Relaxed crystal structures

TaNiB (P-3m1), relaxed in r2SCAN:
{"group": "P-3m1", "cell": {"a": 3.016, "c": 8.914}, "sites": [["Ta", "2c", 0, 0, 0.1846], ["Ni", "2d", "1/3", "2/3", 0.4008], ["B", "2d", "1/3", "2/3", -0.0016]]}

TaB (P63/mmc), relaxed in r2SCAN:
{"group": "P6_3/mmc", "cell": {"a": 3.078, "c": 11.349}, "sites": [["Ta", "4f", "1/3", "2/3", 0.1086], ["B", "2b", 0, 0, 0.25], ["B", "2d", "1/3", "2/3", 0.75]]}

Ta4Ni3B2 (P-62m), relaxed in r2SCAN:
{"group": "P-62m", "cell": {"a": 5.989, "c": 3.682}, "sites": [["Ta", "3g", 0.5547, 0, 0.5], ["Ni", "3f", 0.2707, 0, 0], ["B", "2c", "1/3", "2/3", 0], ["Ta", "1b", 0, 0, 0.5]]}

Ta4Ni3Si2 (P-62m), relaxed in r2SCAN:
{"group": "P-62m", "cell": {"a": 5.939, "c": 4.202}, "sites": [["Ta", "3g", 0.5329, 0, 0.5], ["Ni", "3f", 0.2468, 0, 0], ["Si", "2c", "1/3", "2/3", 0], ["Ta", "1b", 0, 0, 0.5]]}

Ta8Ni7B6 (P-6), relaxed in r2SCAN:
{"group": "P-6", "cell": {"a": 6.282, "c": 7.469}, "sites": [["Ta", "2g", 0, 0, 0.209], ["Ta", "6l", 0.49, -0.0113, 0.2007], ["Ni", "1d", "1/3", "2/3", 0.5], ["Ni", "3k", 0.7497, 0.8072, 0.5], ["Ni", "3k", 0.8846, 0.5343, 0.5], ["B", "3j", 0.3266, 0.1651, 0], ["B", "3j", 0.1628, 0.3243, 0]]}

Ta8Ni7B6 (R-3), relaxed in r2SCAN:
{"group": "R-3", "cell": {"a": 6.229, "c": 22.765}, "sites": [["Ta", "6c", 0, 0, 0.0653], ["Ta", "18f", 0.4967, 0.993, 0.0678], ["Ni", "3b", 0, 0, 0.5], ["Ni", "18f", 0.9054, 0.5325, 0.1768], ["B", "18f", 0.3327, 0.166, 0.0004]]}

ThTa3Ni2 (P6/mmm), relaxed in r2SCAN:
{"group": "P6/mmm", "cell": {"a": 6.029, "c": 3.615}, "sites": [["Th", "1a", 0, 0, 0], ["Ni", "2c", "1/3", "2/3", 0], ["Ta", "3g", 0.5, 0, 0.5]]}

HfTa3Ni2 (P6/mmm), relaxed in r2SCAN:
{"group": "P6/mmm", "cell": {"a": 5.829, "c": 3.59}, "sites": [["Hf", "1a", 0, 0, 0], ["Ni", "2c", "1/3", "2/3", 0], ["Ta", "3g", 0.5, 0, 0.5]]}

Ta4Ni4B3 (P-6m2), relaxed in r2SCAN:
{"group": "P-6m2", "cell": {"a": 6.396, "c": 3.685}, "sites": [["Ni", "1a", 0, 0, 0], ["Ni", "3j", 0.5329, 0.4671, 0], ["B", "3j", 0.1779, 0.8221, 0], ["Ta", "1d", "1/3", "2/3", 0.5], ["Ta", "3k", 0.8439, 0.1561, 0.5]]}

Ta12Ni11B10 (P-6m2), relaxed in r2SCAN:
{"group": "P-6m2", "cell": {"a": 6.429, "c": 10.767}, "sites": [["B", "1a", 0, 0, 0], ["Ni", "3j", 0.5275, 0.4725, 0], ["B", "3j", 0.1611, 0.8389, 0], ["Ta", "2h", "1/3", "2/3", 0.1599], ["Ta", "6n", 0.846, 0.154, 0.1578], ["Ni", "2g", 0, 0, 0.3297], ["Ni", "6n", 0.5323, 0.4677, 0.3303], ["B", "6n", 0.1783, 0.8217, 0.3313], ["Ta", "1d", "1/3", "2/3", 0.5], ["Ta", "3k", 0.8444, 0.1556, 0.5]]}

Ta12Ni11B10 (P-6m2), relaxed in revTPSS:
{"group": "P-6m2", "cell": {"a": 6.384, "c": 10.768}, "sites": [["B", "1a", 0, 0, 0], ["Ni", "3j", 0.5294, 0.4706, 0], ["B", "3j", 0.1617, 0.8383, 0], ["Ta", "2h", "1/3", "2/3", 0.1584], ["Ta", "6n", 0.8459, 0.1541, 0.1582], ["Ni", "2g", 0, 0, 0.3298], ["Ni", "6n", 0.5333, 0.4667, 0.3303], ["B", "6n", 0.179, 0.821, 0.3312], ["Ta", "1d", "1/3", "2/3", 0.5], ["Ta", "3k", 0.8441, 0.1559, 0.5]]}
